Relaxed point defects in LiAlSiGeN4 (I-4)

Each is one defect in a periodic cell, named by the atoms that it adds and removes. Nearby atoms may have rearranged, and its site needn't be the most stable one. Unless it was free, the lattice is the bulk crystal's, which may come from another functional.

Mg in place of one Li atom (Al23Ge23Li22MgN92Si23, charge +1), relaxed in r2SCAN:
184
Lattice="4.4169 -8.8339 -8.3085 -8.8339 -4.4169 -8.3085 6.6254 11.0423 -4.1542" pbc="T T T"
N -1.218 -7.611 -17.654
N 3.198 -3.19 -17.66
N 1.22 -1.225 -17.662
N 1.21 -5.648 -17.646
Si -2.21 -6.625 -16.618
Li -0.004 -4.422 -16.609
Si 2.208 -2.207 -16.613
Li -0.002 0.002 -16.613
Li 4.42 0.006 -16.609
N -3.186 -12.028 -15.571
N -1.226 -10.052 -15.576
N -3.193 -7.618 -15.583
N -1.227 -5.636 -15.582
N 1.224 -3.199 -15.586
N -1.225 -1.218 -15.582
N 3.194 -1.216 -15.585
N 1.228 1.216 -15.582
N 5.645 1.221 -15.578
Al -4.42 -11.012 -14.512
Ge -2.208 -8.825 -14.541
Al 0 -6.623 -14.542
Ge -2.208 -4.417 -14.541
Ge 2.206 -4.417 -14.541
Al -0.001 -2.208 -14.54
Al 4.417 -2.208 -14.541
Ge -2.207 -0.002 -14.54
Ge 2.209 -0.001 -14.538
Ge 6.62 -0.002 -14.543
Al 0.004 2.201 -14.542
Al 4.418 2.208 -14.537
N -3.417 -9.811 -13.493
N -5.404 -7.852 -13.502
N -0.992 -7.848 -13.502
N -3.424 -5.401 -13.503
N 0.989 -5.397 -13.502
N -0.992 -3.432 -13.502
N 3.423 -3.43 -13.503
N -3.425 -0.983 -13.5
N 0.991 -0.984 -13.502
N 5.409 -0.984 -13.501
N -0.99 0.984 -13.501
N 3.426 0.983 -13.501
N 7.846 0.985 -13.501
N 0.99 3.435 -13.505
Si -4.415 -8.829 -12.458
Si -0.004 -8.832 -12.468
Li -2.208 -6.623 -12.465
Li 2.203 -6.62 -12.473
Si -4.411 -4.417 -12.47
Si -0.002 -4.414 -12.465
Si 4.417 -4.409 -12.47
Li -2.208 -2.208 -12.464
Li 2.206 -2.207 -12.464
Li 6.624 -2.209 -12.462
Si 0.001 0 -12.464
Si 4.416 0 -12.463
Si 8.819 -0.016 -12.47
Li -2.206 2.203 -12.461
Li 2.21 2.207 -12.464
Li 6.62 2.208 -12.464
Si 0.017 4.401 -12.455
N -3.43 -7.841 -11.425
N 0.977 -7.832 -11.434
N -5.394 -5.416 -11.434
N -0.986 -5.406 -11.427
N 3.425 -5.403 -11.434
N -3.434 -3.426 -11.427
N 0.981 -3.424 -11.428
N 5.398 -3.426 -11.427
N -0.984 -0.99 -11.428
N 3.434 -0.992 -11.427
N 7.852 -0.99 -11.421
N -3.434 0.991 -11.426
N 0.984 0.992 -11.427
N 5.401 0.991 -11.427
N 9.813 0.987 -11.416
N -0.983 3.428 -11.424
N 3.434 3.425 -11.427
N 7.849 3.423 -11.427
N 0.986 5.41 -11.424
Al 2.179 -8.836 -10.416
Ge -4.408 -6.625 -10.387
Ge -0.009 -6.62 -10.388
Ge 4.425 -6.596 -10.416
Al -6.596 -4.413 -10.416
Al -2.208 -4.413 -10.385
Al 2.203 -4.407 -10.388
Al 6.629 -4.41 -10.392
Ge -4.41 -2.204 -10.392
Ge -0.001 -2.206 -10.387
Ge 4.414 -2.208 -10.386
Al -2.207 0 -10.388
Al 2.209 -0.002 -10.386
Al 6.617 -0.004 -10.385
Ge -4.418 2.201 -10.383
Ge 0.005 2.201 -10.381
Ge 4.416 2.206 -10.387
Ge 8.805 2.217 -10.356
Al -2.204 4.387 -10.356
Al 2.217 4.411 -10.38
Al 6.617 4.42 -10.383
Ge 0.028 6.618 -10.357
N 3.195 -7.603 -9.355
N -7.611 -5.647 -9.355
N 1.219 -5.642 -9.351
N -1.217 -7.606 -9.345
N -3.199 -5.641 -9.345
N 5.632 -5.64 -9.347
N -5.636 -3.193 -9.348
N -1.217 -3.19 -9.346
N 3.198 -3.192 -9.347
N -3.2 -1.223 -9.346
N 1.217 -1.225 -9.346
N 5.633 -1.227 -9.346
N -1.218 1.225 -9.346
N 3.199 1.225 -9.347
N 7.612 1.218 -9.339
N 1.217 3.191 -9.345
N 5.634 3.19 -9.348
N 3.2 5.643 -9.346
N 7.619 5.64 -9.348
N 1.221 7.617 -9.338
Si -2.208 -6.624 -8.307
Si 2.192 -6.609 -8.302
Li -4.411 -4.415 -8.309
Li -0.002 -4.414 -8.311
Li 4.415 -4.412 -8.31
Si -6.608 -2.192 -8.318
Si -2.207 -2.207 -8.309
Si 2.208 -2.208 -8.309
Li -4.416 0 -8.307
Li 0.001 -0.001 -8.309
Li 4.415 -0.001 -8.309
Si -2.208 2.203 -8.304
Si 2.21 2.207 -8.307
Si 6.617 2.21 -8.303
Li 0.003 4.414 -8.303
Li 4.417 4.415 -8.308
Si 2.216 6.624 -8.304
Si 6.624 6.619 -8.314
N -1.225 -5.632 -7.272
N 3.194 -5.636 -7.272
N -3.192 -3.198 -7.271
N 1.224 -3.201 -7.272
N -1.225 -1.216 -7.271
N 3.191 -1.218 -7.273
N -3.193 1.214 -7.269
N 1.224 1.216 -7.271
N 5.639 1.216 -7.272
N -1.227 3.2 -7.273
N 3.191 3.2 -7.27
N 1.226 5.637 -7.273
N 5.643 5.634 -7.272
N 3.195 7.619 -7.27
N 7.617 7.613 -7.28
Ge 6.618 8.807 -6.262
Ge -2.208 -4.415 -6.233
Ge 2.207 -4.41 -6.229
Al -4.409 -2.204 -6.231
Al 0 -2.208 -6.233
Al 4.418 -2.206 -6.234
Ge -2.207 0.001 -6.231
Ge 2.21 -0.001 -6.234
Al 0 2.209 -6.234
Al 4.416 2.208 -6.231
Ge 2.208 4.416 -6.232
Al 4.415 6.617 -6.234
N -0.989 -3.434 -5.191
N -3.424 -0.981 -5.188
N 0.992 -0.984 -5.188
N -0.991 0.985 -5.187
N 3.424 0.982 -5.19
N 0.988 3.434 -5.192
N 3.424 5.402 -5.191
N 5.412 7.849 -5.191
Li -2.209 -2.21 -4.159
Li 2.215 -2.211 -4.164
Si 0.001 0.001 -4.16
Li 2.211 2.211 -4.161
Si 4.417 4.418 -4.158
N -0.982 -0.988 -3.111
N 0.983 0.99 -3.111
N 3.434 3.426 -3.118
Mg 0 0.001 0

Mg in place of one Li atom (Al12Ge12Li11MgN48Si12, charge +1), relaxed in HSE06:
96
Lattice="-6.6254 -6.6254 -4.1542 6.6254 -6.6254 -4.1542 4.4169 -4.4169 8.3085" pbc="T T T"
N 1.234 -12.031 -7.264
Al -0.004 -11.016 -6.205
N 0.988 -14.224 -5.205
N -3.424 -9.813 -5.2
N 0.999 -9.806 -5.188
Si 0 -8.828 -4.151
Si 4.402 -8.847 -4.164
Li 2.209 -11.037 -4.149
N 3.433 -14.238 -3.129
N 0.977 -12.256 -3.122
N -0.978 -9.826 -3.119
N 3.439 -9.823 -3.115
N -3.438 -7.839 -3.117
N 0.979 -7.838 -3.115
N 5.391 -7.844 -3.11
N -0.977 -5.409 -3.12
N 3.438 -5.413 -3.119
Al 2.205 -13.245 -2.084
Ge -0.001 -11.042 -2.081
Ge 4.413 -11.047 -2.08
Al 6.627 -8.861 -2.051
Al -2.202 -8.835 -2.077
Al 2.201 -8.836 -2.077
Ge -4.391 -6.632 -2.054
Ge 0.001 -6.623 -2.08
Ge 4.39 -6.619 -2.052
Al -2.204 -4.418 -2.087
Al 2.205 -4.42 -2.079
N 3.197 -16.432 -1.053
N -1.215 -12.021 -1.042
N 3.201 -12.024 -1.046
N 1.214 -10.067 -1.041
N 5.621 -10.069 -1.037
N -1.216 -7.6 -1.042
N 3.195 -7.608 -1.034
N -3.198 -5.636 -1.037
N 1.215 -5.645 -1.041
N 5.633 -5.648 -1.05
N -1.213 -3.185 -1.044
Li 4.414 -13.249 -0.003
Si -2.207 -11.043 -0.008
Si 2.212 -11.044 -0.008
Si 6.618 -11.047 -0.004
Li 0.004 -8.83 -0.009
Li 4.41 -8.839 0.004
Si -2.201 -6.619 -0.004
Si 2.201 -6.623 0.004
Si 6.623 -6.623 0
Li 0.003 -4.42 -0.001
Li 4.415 -4.415 0.003
Si 2.224 -2.223 0.005
N 3.189 -14.471 1.036
N 1.236 -12.045 1.028
N 5.646 -12.038 1.037
N -1.232 -10.052 1.041
N 3.183 -10.053 1.037
N 7.595 -10.043 1.025
N 1.227 -7.619 1.039
N 5.644 -7.617 1.031
N -1.229 -5.63 1.037
N 3.185 -5.632 1.037
N 1.229 -3.198 1.039
Al 0.028 -11.039 2.043
Al 8.807 -11.044 2.042
Ge -2.2 -8.808 2.045
Ge 2.212 -13.249 2.076
Ge 6.622 -13.248 2.074
Al 4.415 -11.044 2.073
Ge 2.211 -8.833 2.07
Ge 6.617 -8.832 2.069
Al 0.003 -6.619 2.072
Al 4.416 -6.625 2.073
Ge 2.211 -4.419 2.078
N 3.424 -12.274 3.113
N 7.845 -12.269 3.109
N 0.989 -9.813 3.11
N 5.411 -9.815 3.107
N -0.996 -7.854 3.111
N 3.424 -7.856 3.111
N 7.842 -7.858 3.104
N 0.992 -5.392 3.114
N 3.424 -3.436 3.115
Li 2.213 -11.041 4.149
Li 6.622 -11.045 4.148
Si 0.014 -8.819 4.143
Si 4.417 -8.841 4.143
Li 2.207 -6.627 4.144
Li 6.628 -6.628 4.141
Li 2.206 -2.208 4.147
Si 8.818 -8.82 4.157
N 0.977 -7.84 5.193
N 5.402 -7.847 5.18
N 3.44 -5.407 5.195
Ge 4.41 -6.651 6.197
N 5.637 -5.652 7.257
Mg 4.417 -4.416 8.304

Mg in place of one Li atom (Al12Ge12Li11MgN48Si12, atomic moments summing to 0.2 μB), relaxed in HSE06:
96
Lattice="-6.6254 -6.6254 -4.1542 6.6254 -6.6254 -4.1542 4.4169 -4.4169 8.3085" pbc="T T T"
N 1.233 -12.03 -7.264
Al -0.005 -11.018 -6.206
N 0.988 -14.227 -5.201
N -3.425 -9.813 -5.198
N 0.997 -9.808 -5.189
Li 2.208 -11.039 -4.153
Si 0 -8.828 -4.152
Si 4.403 -8.846 -4.167
Si -4.403 -8.847 -4.148
N 3.433 -14.236 -3.128
N 0.978 -12.256 -3.122
N -0.978 -9.826 -3.118
N 3.438 -9.824 -3.116
N -3.435 -7.839 -3.117
N 0.979 -7.839 -3.116
N 5.391 -7.846 -3.109
N -0.978 -5.409 -3.12
N 3.435 -5.413 -3.12
Al 2.204 -13.246 -2.082
Ge 0 -11.042 -2.079
Ge 4.413 -11.046 -2.08
Al 6.628 -8.858 -2.052
Al -2.202 -8.836 -2.076
Al 2.202 -8.836 -2.078
Ge -4.395 -6.634 -2.054
Ge 0.001 -6.623 -2.079
Ge 4.391 -6.618 -2.052
Al -2.206 -4.418 -2.086
Al 2.206 -4.419 -2.077
N 3.194 -16.432 -1.055
N -1.215 -12.022 -1.042
N 3.2 -12.024 -1.046
N 1.215 -10.065 -1.041
N 5.623 -10.069 -1.038
N -1.217 -7.601 -1.042
N 3.194 -7.61 -1.035
N -3.197 -5.637 -1.039
N 1.216 -5.644 -1.041
N 5.633 -5.647 -1.046
N -1.215 -3.189 -1.043
Li 4.414 -13.249 -0.004
Si -2.207 -11.043 -0.009
Si 2.212 -11.044 -0.008
Si 6.619 -11.047 -0.005
Li 0.005 -8.831 -0.009
Li 4.412 -8.838 0.002
Si -2.201 -6.618 -0.005
Si 2.203 -6.623 0.002
Si 6.624 -6.624 0
Li 0.002 -4.42 -0.002
Li 4.416 -4.415 0.003
N 3.189 -14.47 1.036
N 1.235 -12.044 1.028
N 5.645 -12.038 1.036
N -1.23 -10.051 1.038
N 3.185 -10.052 1.035
N 7.596 -10.043 1.026
N 1.227 -7.619 1.038
N 5.643 -7.617 1.032
N -1.228 -5.63 1.037
N 3.187 -5.633 1.036
N 1.229 -3.2 1.039
Al 0.026 -11.039 2.046
Al 8.809 -11.045 2.044
Ge -2.199 -8.809 2.046
Ge 2.211 -13.249 2.077
Ge 6.622 -13.249 2.074
Al 4.415 -11.044 2.073
Ge 2.212 -8.832 2.072
Ge 6.619 -8.832 2.071
Al 0.004 -6.62 2.073
Al 4.417 -6.625 2.075
Ge 2.213 -4.419 2.078
N 3.424 -12.272 3.113
N 7.844 -12.268 3.108
N 0.99 -9.814 3.109
N 5.41 -9.815 3.107
N -0.995 -7.85 3.111
N 3.426 -7.855 3.112
N 7.841 -7.856 3.106
N 0.992 -5.393 3.113
N 3.425 -3.435 3.115
Li 2.212 -11.041 4.149
Li 6.621 -11.044 4.148
Si 0.012 -8.82 4.141
Si 4.417 -8.84 4.144
Li 2.207 -6.627 4.144
Li 6.627 -6.627 4.143
Li 2.207 -2.209 4.148
Si 8.819 -8.821 4.157
N 0.977 -7.84 5.191
N 5.401 -7.846 5.183
N 3.439 -5.407 5.191
Ge 4.407 -6.648 6.201
N 5.639 -5.652 7.256
Mg 4.416 -4.417 8.301
